Relaxed structures from a DFT study of Zn on Si's site in Si (Fd-3m)

They can include metastable forms and reference structures, such as a clean host or a free molecule. Learned potentials proposed many of the starting structures, and made any amorphous part.

A periodic cell (Si255Zn, net moment 2 μB), relaxed in r2SCAN:
256
Lattice="-10.8885 10.8885 10.8885 10.8885 -10.8885 10.8885 10.8885 10.8885 -10.8885" pbc="T T T"
Si 9.528 9.527 -9.527
Si 10.888 8.166 -8.165
Si 9.526 6.805 -6.806
Si 10.888 5.444 -5.444
Si 8.165 8.164 -5.444
Si 9.526 4.083 -4.083
Si 14.971 4.087 -4.084
Si 6.801 6.804 -4.086
Si 12.249 6.806 -4.083
Si 9.527 9.528 -4.083
Si 6.804 12.248 -4.084
Si 4.084 14.971 -4.083
Si 5.444 2.722 -2.722
Si 10.89 2.72 -2.72
Si 16.336 2.728 -2.725
Si 2.722 5.444 -2.724
Si 8.165 5.444 -2.723
Si 13.609 5.445 -2.721
Si 5.444 8.166 -2.723
Si 10.888 8.166 -2.722
Si 2.722 10.888 -2.723
Si 8.166 10.888 -2.722
Si 5.443 13.61 -2.723
Si 2.721 16.332 -2.722
Si 4.083 1.361 -1.36
Si 9.528 1.359 -1.36
Si 14.978 1.369 -1.366
Si 1.363 4.084 -1.361
Si 6.805 4.082 -1.362
Si 12.249 4.084 -1.36
Si 4.083 6.804 -1.363
Si 9.526 6.805 -1.362
Si 14.968 6.805 -1.357
Si 6.804 9.526 -1.362
Si 4.082 12.248 -1.362
Si 1.361 14.97 -1.362
Si 1.361 20.412 -1.357
Si 0.001 0 0.001
Si 5.444 0 0
Si 16.354 0.02 -0.004
Si 2.722 2.722 0
Si 8.166 2.721 0.003
Si 13.612 2.722 -0.002
Si 0.004 5.449 -0.002
Si 5.444 5.444 0.001
Si 10.887 5.444 0
Si 2.721 8.165 0
Si 8.166 8.166 0
Si -0.001 10.888 0.001
Si 5.437 10.882 -0.001
Si 2.722 13.61 0
Si 8.151 13.595 0.003
Si 0 16.332 0
Si 15.01 -1.324 1.34
Si 4.084 -1.361 1.362
Si 1.362 1.361 1.361
Si 6.807 1.358 1.363
Si 12.252 1.359 1.359
Si 17.712 1.379 1.359
Si -1.353 4.091 1.362
Si 4.083 4.082 1.361
Si 9.527 4.082 1.361
Si 14.971 4.084 1.361
Si 1.362 6.807 1.362
Si 6.805 6.805 1.36
Si 12.25 6.805 1.36
Si -1.362 9.528 1.361
Si 4.079 9.524 1.361
Si 9.527 9.527 1.36
Si 1.36 12.249 1.36
Si 6.794 12.239 1.361
Si -1.362 14.972 1.361
Si 4.083 14.972 1.36
Si 1.36 17.694 1.361
Si 5.445 -2.722 2.723
Si 2.721 0 2.723
Si 8.17 -0.006 2.72
Si 13.612 -0.014 2.709
Si 19.053 -0.001 2.72
Si 0 2.722 2.722
Si 5.444 2.721 2.723
Si 10.889 2.72 2.722
Si 16.332 2.72 2.72
Si -2.722 5.444 2.722
Si 2.722 5.444 2.722
Si 8.166 5.445 2.722
Si 13.61 5.444 2.723
Si -0.001 8.167 2.722
Si 5.443 8.165 2.722
Si 10.892 8.168 2.718
Si -2.723 10.889 2.723
Si 2.72 10.888 2.722
Si 8.165 10.886 2.721
Si 0 13.61 2.723
Si 5.442 13.609 2.721
Si 2.723 16.335 2.719
Si 4.083 -4.082 4.083
Si 9.506 -4.087 4.103
Si 1.361 -1.361 4.084
Si 6.806 -1.362 4.085
Si 12.245 -1.376 4.069
Si 17.692 -1.363 4.081
Si -1.361 1.361 4.084
Si 4.084 1.361 4.085
Si 9.529 1.357 4.081
Si 14.97 1.358 4.08
Si -4.084 4.083 4.084
Si 1.361 4.084 4.084
Si 6.805 4.083 4.084
Si 12.249 4.082 4.083
Si -1.361 6.805 4.084
Si 4.082 6.805 4.083
Si 9.534 6.805 4.076
Si -4.083 9.529 4.084
Si 1.36 9.527 4.083
Si 6.806 9.527 4.08
Si -1.362 12.249 4.084
Si 9.525 12.244 4.085
Si 4.082 12.251 4.08
Si 1.36 14.977 4.078
Si 6.8 14.969 4.086
Si 5.442 -5.443 5.446
Si 10.882 -5.45 5.449
Si 2.722 -2.722 5.445
Si 13.608 -2.724 5.441
Si 0 0.001 5.445
Si 5.443 0 5.445
Si 10.891 -0.006 5.438
Si 16.329 -0.004 5.441
Si -2.723 2.722 5.445
Si 2.72 2.723 5.446
Si 8.166 2.721 5.445
Si 13.608 2.721 5.443
Si -5.444 5.444 5.445
Si 0 5.445 5.446
Si 5.443 5.447 5.447
Si 10.888 5.444 5.444
Si -2.722 8.164 5.446
Si 2.723 8.168 5.445
Si 8.177 8.169 5.434
Si -5.445 10.888 5.444
Si 0.002 10.887 5.447
Si 5.447 10.891 5.439
Si -2.723 13.61 5.445
Si 2.724 13.62 5.435
Si 8.152 -2.725 5.458
Si 9.525 -6.807 6.81
Si 6.795 -4.083 6.815
Si 12.247 -4.085 6.803
Si 4.082 -1.361 6.807
Si 9.526 -1.362 6.803
Si 14.968 -1.364 6.803
Si 1.359 1.364 6.809
Si 6.804 1.362 6.806
Si 12.248 1.357 6.802
Si -1.36 4.085 6.809
Si 4.081 4.086 6.809
Si 9.527 4.082 6.805
Si -4.082 6.804 6.809
Si 1.363 6.808 6.808
Si 6.822 6.808 6.789
Si 12.25 6.805 6.805
Si -6.806 9.527 6.806
Si -1.36 9.526 6.808
Si 4.089 9.532 6.798
Si 9.531 9.527 6.804
Si -4.083 12.249 6.806
Si 1.363 12.264 6.792
Si 6.806 12.25 6.805
Si 5.463 8.171 8.15
Si 10.89 -8.167 8.168
Si 8.165 -5.442 8.168
Si 5.438 -2.721 8.173
Si 10.888 -2.722 8.165
Si 2.722 0.001 8.167
Si 8.166 0 8.166
Si 0.002 2.727 8.172
Si 5.44 2.725 8.171
Si 10.888 2.721 8.165
Si -2.718 5.446 8.172
Si 8.164 5.447 8.168
Si 2.722 5.456 8.181
Si -5.444 8.166 8.167
Si 0.009 8.165 8.18
Si 10.889 8.165 8.167
Si -8.166 10.882 8.172
Si -2.721 10.885 8.17
Si 2.727 10.903 8.153
Si 8.173 10.892 8.163
Si 9.531 -9.525 9.528
Si 6.807 -6.801 9.528
Si 9.528 -4.081 9.527
Si 1.36 -1.36 9.528
Si 6.804 -1.361 9.528
Si 12.249 -1.361 9.526
Si -1.363 1.362 9.528
Si 4.08 1.362 9.531
Si 9.527 1.361 9.526
Si -4.083 4.081 9.528
Si 1.356 4.095 9.542
Si 6.804 4.085 9.529
Si -6.804 6.804 9.528
Si -1.351 6.8 9.542
Si 4.12 6.822 9.493
Si 9.528 6.805 9.528
Si -4.083 9.524 9.531
Si 6.814 9.534 9.522
Si 1.374 9.561 9.494
Si 8.179 -8.154 10.886
Si 5.444 -5.444 10.89
Si 2.721 -2.722 10.89
Si 8.166 -2.722 10.888
Si -0.001 0.001 10.888
Si 5.444 0.001 10.889
Si 2.719 2.725 10.891
Si 8.166 2.722 10.891
Si -5.444 5.444 10.888
Si -0.02 5.425 10.924
Si 5.432 5.455 10.889
Zn 2.685 8.127 10.931
Si -8.166 8.165 10.89
Si -2.721 8.164 10.891
Si 8.166 8.168 10.887
Si 0.009 10.876 10.89
Si 6.805 -4.082 12.25
Si 6.803 6.808 12.247
Si 4.083 -1.36 12.251
Si 1.358 1.362 12.252
Si 6.802 1.364 12.251
Si -1.384 4.061 12.253
Si 4.068 4.096 12.253
Si -4.083 6.803 12.252
Si 1.337 6.785 12.265
Si -1.351 9.513 12.254
Si 5.444 -2.723 13.611
Si 2.722 0.001 13.611
Si -0.006 2.717 13.616
Si 5.438 2.728 13.607
Si -2.728 5.438 13.616
Si 2.686 5.429 13.625
Si 8.164 5.445 13.61
Si -0.018 8.131 13.626
Si 5.431 8.168 13.599
Si 4.083 -4.083 14.973
Si 1.362 -1.361 14.971
Si 4.082 1.363 14.972
Si 1.357 4.064 14.991
Si 6.801 4.085 14.97
Si 4.068 6.802 14.957
Si 2.722 -2.722 16.333
Si 0.002 -0.002 16.334
Si -2.723 2.722 16.333
Si 2.719 2.709 16.346
Si 5.437 5.448 16.326
Si 1.361 1.352 17.703
Si 4.082 4.083 17.691

A periodic cell (Si255Zn), relaxed in r2SCAN:
256
Lattice="-10.8885 10.8885 10.8885 10.8885 -10.8885 10.8885 10.8885 10.8885 -10.8885" pbc="T T T"
Si 9.535 9.525 -9.525
Si 10.894 8.166 -8.16
Si 8.174 10.884 -8.16
Si 9.536 6.803 -6.797
Si 14.969 6.802 -6.798
Si 6.847 9.527 -6.764
Si 5.449 5.445 -5.435
Si 10.894 5.437 -5.437
Si 16.326 5.437 -5.435
Si 8.196 8.164 -5.415
Si 5.45 10.884 -5.436
Si 4.084 4.085 -4.079
Si 6.814 6.803 -4.074
Si 12.253 6.801 -4.076
Si 4.086 9.525 -4.076
Si 9.547 9.531 -4.063
Si 6.809 12.251 -4.077
Si 5.443 2.721 -2.721
Si 2.722 5.445 -2.718
Si 8.173 5.438 -2.716
Si 13.61 5.433 -2.717
Si 5.451 8.166 -2.717
Si 10.901 8.165 -2.71
Si 2.722 10.886 -2.719
Si 8.176 10.895 -2.716
Si 5.442 13.609 -2.721
Si 4.081 1.36 -1.361
Si 1.361 4.083 -1.36
Si 6.808 4.078 -1.36
Si 12.252 4.066 -1.359
Si 17.685 4.067 -1.358
Si 4.086 6.805 -1.36
Si 9.534 6.801 -1.357
Si 14.966 6.799 -1.356
Si 1.358 9.527 -1.36
Si 6.813 9.53 -1.358
Si 4.083 12.249 -1.36
Si 1.363 14.972 -1.361
Si 6.801 14.974 -1.362
Si 4.081 17.693 -1.364
Si 2.722 2.722 0
Si 8.168 2.711 0
Si 13.61 2.697 0
Si 19.053 2.711 0
Si 5.448 5.442 0.001
Si 10.893 5.433 -0.001
Si 16.328 5.433 0
Si 2.722 8.166 0
Si 8.174 8.166 0
Si 5.448 10.89 -0.001
Si 2.722 13.61 0
Si 0.004 16.334 0
Si 5.44 16.334 0
Si 4.082 -1.361 1.364
Si 9.515 -1.366 1.369
Si 12.259 1.317 1.352
Si 17.694 1.34 1.361
Si 1.363 1.36 1.361
Si 6.801 1.358 1.361
Si 4.083 4.083 1.359
Si 9.536 4.067 1.358
Si 14.969 4.066 1.358
Si 1.358 6.805 1.359
Si 6.813 6.802 1.358
Si 12.255 6.799 1.355
Si 4.086 9.527 1.359
Si 9.535 9.531 1.357
Si 1.361 12.249 1.359
Si 6.809 12.254 1.36
Si -1.357 14.973 1.361
Si 4.081 14.972 1.361
Si 1.363 17.693 1.364
Si 5.439 -2.723 2.728
Si 2.721 0.002 2.725
Si 8.157 -0.002 2.727
Si 13.623 -0.044 2.716
Si 0.001 2.721 2.72
Si 5.442 2.722 2.721
Si 10.898 2.696 2.712
Si 16.329 2.702 2.718
Si 2.722 5.445 2.718
Si 8.176 5.437 2.715
Si 13.611 5.433 2.717
Si -0.007 8.166 2.716
Si 5.451 8.165 2.716
Si 10.901 8.167 2.709
Si 2.722 10.886 2.718
Si 8.173 10.894 2.716
Si 0.002 13.609 2.721
Si 5.443 13.611 2.72
Si -2.713 16.334 2.727
Si 2.723 16.33 2.726
Si 10.836 -2.726 2.775
Si 16.385 -2.719 2.775
Si 9.486 -4.084 4.125
Si 14.979 -4.079 4.095
Si 1.364 -1.359 4.09
Si 6.796 -1.36 4.092
Si 12.242 -1.366 4.096
Si 14.971 1.341 4.084
Si -1.355 1.362 4.087
Si 4.082 1.366 4.086
Si 9.527 1.355 4.083
Si 1.36 4.085 4.079
Si 6.809 4.081 4.077
Si 12.252 4.067 4.075
Si 17.69 4.073 4.079
Si -1.37 6.803 4.074
Si 4.086 6.806 4.075
Si 9.547 6.801 4.063
Si 14.968 6.801 4.076
Si 1.358 9.525 4.075
Si 6.814 9.529 4.074
Si 4.084 12.247 4.079
Si -1.365 12.251 4.077
Si -4.083 14.977 4.083
Si 1.362 14.966 4.086
Si 6.799 14.97 4.087
Si -2.722 2.721 5.444
Si 2.722 2.732 5.446
Si 8.167 2.722 5.444
Si 13.61 2.711 5.442
Si -0.005 5.445 5.435
Si 5.451 5.448 5.436
Si 10.895 5.437 5.435
Si 16.327 5.437 5.437
Si -2.752 8.164 5.415
Si 2.722 8.166 5.435
Si 8.196 8.168 5.415
Si -0.007 10.884 5.436
Si 5.449 10.887 5.435
Si -2.723 13.61 5.444
Si 2.722 13.599 5.446
Si 10.882 -5.441 5.452
Si 2.722 -2.723 5.451
Si 8.137 -2.72 5.473
Si 13.611 -2.723 5.453
Si 0.006 0.006 5.453
Si 5.438 0.006 5.451
Si 10.884 -0.002 5.454
Si 9.523 -6.807 6.811
Si 6.785 -4.088 6.825
Si 12.246 -4.082 6.813
Si 4.079 -1.357 6.812
Si 9.519 -1.36 6.814
Si 1.364 1.376 6.813
Si 6.801 1.37 6.809
Si 12.249 1.358 6.809
Si -1.361 4.088 6.805
Si 4.083 4.102 6.804
Si 9.534 4.081 6.801
Si 14.971 4.078 6.802
Si -4.092 6.803 6.796
Si 1.353 6.809 6.793
Si 6.847 6.805 6.763
Si 12.253 6.802 6.798
Si -1.403 9.527 6.763
Si 4.091 9.522 6.793
Si 9.536 9.529 6.796
Si 1.361 12.229 6.805
Si 6.805 12.243 6.805
Si -4.089 12.251 6.801
Si -1.357 14.962 6.809
Si 4.08 14.956 6.813
Si -0.053 8.17 8.113
Si 5.497 8.162 8.113
Si 10.89 -8.166 8.167
Si 8.157 -5.452 8.173
Si 5.432 -2.722 8.179
Si 10.882 -2.723 8.172
Si 2.723 0.01 8.171
Si 8.159 0.006 8.172
Si 0.01 2.747 8.176
Si 5.441 2.741 8.17
Si 10.889 2.722 8.168
Si -2.732 5.445 8.161
Si 8.174 5.448 8.16
Si 13.61 5.442 8.163
Si 2.735 5.488 8.172
Si -5.45 8.166 8.16
Si 10.894 8.165 8.16
Si 2.709 10.843 8.173
Si -2.73 10.884 8.16
Si 8.176 10.886 8.161
Si 0.004 13.591 8.17
Si 5.435 13.584 8.176
Si 9.52 -4.087 9.53
Si 1.367 -1.356 9.533
Si 6.798 -1.357 9.531
Si -1.353 1.376 9.53
Si 4.081 1.377 9.53
Si 9.524 1.366 9.528
Si 1.371 4.126 9.536
Si 6.806 4.102 9.528
Si -1.373 6.81 9.519
Si 9.535 6.806 9.524
Si 4.134 6.874 9.476
Si -9.526 9.527 9.524
Si -4.091 9.525 9.524
Si 1.309 9.459 9.477
Si 6.817 9.522 9.519
Si -1.362 12.23 9.528
Si 4.074 12.206 9.537
Si 10.885 -5.447 10.887
Si 2.722 -2.723 10.888
Si 8.159 -2.723 10.888
Si 0.005 0.01 10.889
Si 5.439 0.01 10.888
Si 10.885 0.002 10.889
Si -2.72 2.733 10.888
Si 2.722 2.746 10.888
Si 8.165 2.732 10.888
Si 0.007 5.489 10.901
Si 5.437 5.488 10.875
Si -8.166 8.166 10.888
Si -2.731 8.166 10.888
Zn 2.723 8.166 10.886
Si 8.175 8.166 10.888
Si 0.006 10.844 10.876
Si 5.437 10.843 10.901
Si -10.885 10.886 10.888
Si -5.448 10.887 10.888
Si 9.524 -6.811 12.248
Si 6.798 -4.088 12.245
Si 4.077 -1.356 12.243
Si 9.52 -1.359 12.246
Si 1.364 1.377 12.247
Si 6.797 1.376 12.246
Si -1.361 4.103 12.249
Si 4.074 4.126 12.24
Si -4.091 6.807 12.252
Si 6.817 6.809 12.257
Si 1.311 6.875 12.3
Si 4.133 9.459 12.301
Si 8.159 -5.451 13.604
Si 5.431 -2.724 13.598
Si 2.722 0.01 13.605
Si 8.157 0.006 13.604
Si 0.004 2.741 13.607
Si 5.435 2.747 13.601
Si -2.73 5.448 13.617
Si 2.71 5.488 13.604
Si 1.365 -1.357 14.964
Si 6.785 -1.357 14.951
Si -1.357 1.37 14.967
Si 4.08 1.376 14.963
Si 1.362 4.103 14.972
Si 2.722 -2.723 16.325
Si 0.006 0.006 16.326
Si 5.438 0.006 16.323
Si -2.722 2.722 16.333
Si 2.722 2.733 16.331
Si 4.08 -1.359 17.686
Si 1.362 1.366 17.69
Si 2.723 0.002 19.051
Si -1.357 1.358 20.415

A periodic cell (Si255Zn), relaxed in HSE06:
256
Lattice="-10.8781 10.8781 10.8781 10.8781 -10.8781 10.8781 10.8781 10.8781 -10.8781" pbc="T T T"
Si 9.526 9.517 -9.515
Si 10.884 8.159 -8.151
Si 8.168 10.874 -8.151
Si 9.528 6.797 -6.789
Si 14.953 6.795 -6.79
Si 6.845 9.52 -6.751
Si 5.444 5.439 -5.427
Si 10.884 5.432 -5.431
Si 16.309 5.431 -5.429
Si 8.191 8.155 -5.406
Si 5.445 10.874 -5.429
Si 4.079 4.081 -4.073
Si 6.808 6.797 -4.069
Si 12.241 6.794 -4.071
Si 4.082 9.517 -4.07
Si 9.54 9.523 -4.057
Si 6.802 12.24 -4.072
Si 5.437 2.718 -2.717
Si 2.719 5.441 -2.715
Si 8.165 5.432 -2.713
Si 13.596 5.428 -2.714
Si 5.446 8.159 -2.713
Si 10.891 8.158 -2.705
Si 2.719 10.876 -2.715
Si 8.168 10.886 -2.712
Si 5.436 13.597 -2.718
Si 4.077 1.359 -1.359
Si 1.359 4.08 -1.358
Si 6.802 4.073 -1.358
Si 12.24 4.061 -1.357
Si 17.667 4.062 -1.356
Si 4.082 6.799 -1.357
Si 9.525 6.794 -1.355
Si 14.95 6.792 -1.353
Si 1.355 9.518 -1.357
Si 6.807 9.522 -1.356
Si 4.078 12.237 -1.358
Si 1.361 14.958 -1.359
Si 6.793 14.959 -1.36
Si 4.076 17.677 -1.363
Si 0.004 -0.002 0
Si 5.434 -0.002 0.001
Si 2.719 2.72 0
Si 8.16 2.707 0
Si 13.597 2.694 0
Si 19.034 2.707 0.001
Si 5.443 5.437 0.001
Si 10.883 5.428 0
Si 16.311 5.428 0.001
Si 2.719 8.159 0
Si 8.166 8.159 0
Si 5.443 10.881 0
Si 2.719 13.598 0
Si 0.004 16.319 0.001
Si 5.434 16.319 0
Si 12.248 1.314 1.35
Si 4.076 -1.36 1.364
Si 9.5 -1.364 1.368
Si 15.028 -1.428 1.432
Si 17.677 1.338 1.36
Si 1.361 1.359 1.36
Si 6.792 1.358 1.361
Si 4.078 4.08 1.358
Si 9.526 4.062 1.357
Si 14.954 4.061 1.358
Si 1.355 6.799 1.358
Si 6.806 6.795 1.357
Si 12.244 6.792 1.354
Si 4.082 9.518 1.358
Si 9.525 9.523 1.356
Si 1.359 12.237 1.358
Si 6.802 12.244 1.359
Si -1.355 14.959 1.361
Si 4.077 14.958 1.36
Si 1.361 17.677 1.364
Si 5.432 -2.72 2.727
Si 2.718 0.002 2.724
Si 8.146 0 2.725
Si 13.608 -0.047 2.715
Si 0 2.718 2.718
Si 5.436 2.721 2.719
Si 10.888 2.691 2.71
Si 16.313 2.699 2.717
Si 2.719 5.441 2.716
Si 8.168 5.431 2.713
Si 13.597 5.428 2.715
Si -0.008 8.159 2.714
Si 5.446 8.158 2.714
Si 10.891 8.16 2.706
Si 2.719 10.876 2.715
Si 8.165 10.885 2.714
Si 0.002 13.596 2.719
Si 5.437 13.599 2.718
Si -2.709 16.317 2.725
Si 2.719 16.315 2.724
Si 10.812 -2.714 2.785
Si 16.382 -2.724 2.785
Si 9.471 -4.081 4.127
Si 14.965 -4.075 4.097
Si 1.362 -1.356 4.088
Si 6.788 -1.358 4.089
Si 12.229 -1.363 4.097
Si 14.957 1.338 4.08
Si -1.354 1.362 4.084
Si 4.077 1.366 4.083
Si 9.517 1.354 4.08
Si 1.358 4.081 4.074
Si 6.802 4.077 4.073
Si 12.24 4.062 4.071
Si 17.672 4.069 4.075
Si -1.37 6.797 4.07
Si 4.082 6.801 4.071
Si 9.54 6.794 4.058
Si 14.953 6.794 4.072
Si 1.356 9.517 4.071
Si 6.808 9.521 4.07
Si -1.365 12.24 4.073
Si 4.079 12.236 4.074
Si -4.079 14.963 4.08
Si 1.36 14.951 4.084
Si 6.792 14.956 4.084
Si 10.871 -5.435 5.449
Si 2.719 -2.72 5.447
Si 0.006 0.008 5.449
Si 5.432 0.007 5.447
Si -2.72 2.719 5.44
Si 2.719 2.732 5.441
Si 8.159 2.72 5.439
Si 13.597 2.707 5.438
Si -0.006 5.439 5.428
Si 5.445 5.443 5.429
Si 10.884 5.431 5.429
Si 16.31 5.432 5.432
Si -2.753 8.155 5.407
Si 2.719 8.159 5.428
Si 8.191 8.162 5.407
Si -0.008 10.874 5.43
Si 5.444 10.878 5.428
Si -2.721 13.597 5.439
Si 2.719 13.585 5.442
Si 8.125 -2.716 5.472
Si 13.597 -2.719 5.451
Si 10.872 0 5.451
Si 9.514 -6.801 6.806
Si 6.776 -4.084 6.821
Si 12.234 -4.078 6.808
Si 4.075 -1.355 6.807
Si 9.508 -1.358 6.809
Si 1.362 1.377 6.808
Si 6.794 1.37 6.804
Si 12.237 1.358 6.805
Si -1.361 4.085 6.799
Si 4.079 4.101 6.799
Si 9.524 4.077 6.795
Si 14.956 4.073 6.795
Si -4.09 6.797 6.79
Si 1.351 6.802 6.782
Si 6.845 6.797 6.752
Si 12.24 6.795 6.791
Si -1.408 9.52 6.752
Si 4.087 9.514 6.782
Si 9.528 9.521 6.79
Si -4.087 12.24 6.795
Si 1.359 12.216 6.799
Si 6.799 12.232 6.799
Si -1.356 14.947 6.804
Si 4.076 14.94 6.808
Si -0.066 8.153 8.094
Si 5.504 8.163 8.094
Si 10.88 -8.157 8.16
Si 8.148 -5.447 8.166
Si 5.425 -2.718 8.173
Si 10.87 -2.72 8.165
Si 2.719 0.011 8.164
Si 8.15 0.007 8.165
Si 0.01 2.748 8.169
Si 5.435 2.74 8.162
Si 10.879 2.721 8.161
Si -2.732 5.439 8.154
Si 8.168 5.443 8.152
Si 13.596 5.437 8.155
Si 2.73 5.486 8.163
Si -5.446 8.159 8.152
Si 10.884 8.158 8.152
Si 2.708 10.83 8.165
Si -2.73 10.874 8.152
Si 8.169 10.878 8.154
Si 0.003 13.577 8.162
Si 5.428 13.569 8.169
Si 4.149 6.867 9.447
Si 1.287 9.449 9.448
Si 9.523 -9.52 9.518
Si 9.509 -4.083 9.522
Si 1.365 -1.353 9.525
Si 6.791 -1.355 9.523
Si -1.352 1.377 9.522
Si 4.076 1.378 9.521
Si 9.514 1.366 9.52
Si 1.37 4.125 9.529
Si 6.798 4.101 9.519
Si -1.378 6.803 9.51
Si 9.526 6.801 9.515
Si -9.517 9.518 9.515
Si -4.089 9.517 9.515
Si 6.815 9.514 9.511
Si -1.361 12.216 9.519
Si 4.068 12.192 9.53
Si 10.873 -5.442 10.878
Si 2.719 -2.72 10.879
Si 8.15 -2.72 10.879
Si 0.005 0.011 10.879
Si 5.433 0.011 10.878
Si 10.873 0.002 10.879
Si -2.718 2.732 10.879
Si 2.719 2.745 10.878
Si 8.156 2.732 10.878
Si 0.004 5.486 10.889
Si 5.433 5.486 10.867
Si -8.159 8.159 10.878
Si -2.732 8.159 10.878
Zn 2.721 8.159 10.878
Si 8.169 8.159 10.879
Si 0.004 10.831 10.868
Si 5.433 10.831 10.89
Si 9.514 -6.805 12.237
Si 6.79 -4.084 12.234
Si 4.072 -1.353 12.232
Si 9.509 -1.356 12.235
Si 1.362 1.378 12.236
Si 6.789 1.377 12.235
Si -1.361 4.101 12.238
Si 4.068 4.125 12.227
Si -4.089 6.801 12.242
Si 6.815 6.803 12.246
Si 1.287 6.868 12.309
Si 8.15 -5.446 13.592
Si 5.425 -2.721 13.584
Si 2.718 0.011 13.593
Si 8.148 0.008 13.591
Si 0.003 2.74 13.595
Si 5.428 2.748 13.588
Si -2.73 5.444 13.605
Si 2.708 5.487 13.592
Si 6.776 -1.355 14.936
Si 4.075 1.377 14.949
Si 1.363 -1.355 14.95
Si -1.356 1.37 14.953
Si 1.359 4.102 14.958
Si 2.719 -2.72 16.31
Si 0.006 0.007 16.31
Si 5.431 0.008 16.307
Si -2.721 2.72 16.318
Si 2.719 2.732 16.315
Si 4.075 -1.356 17.669
Si 1.36 1.366 17.673
Si 2.719 0.003 19.033
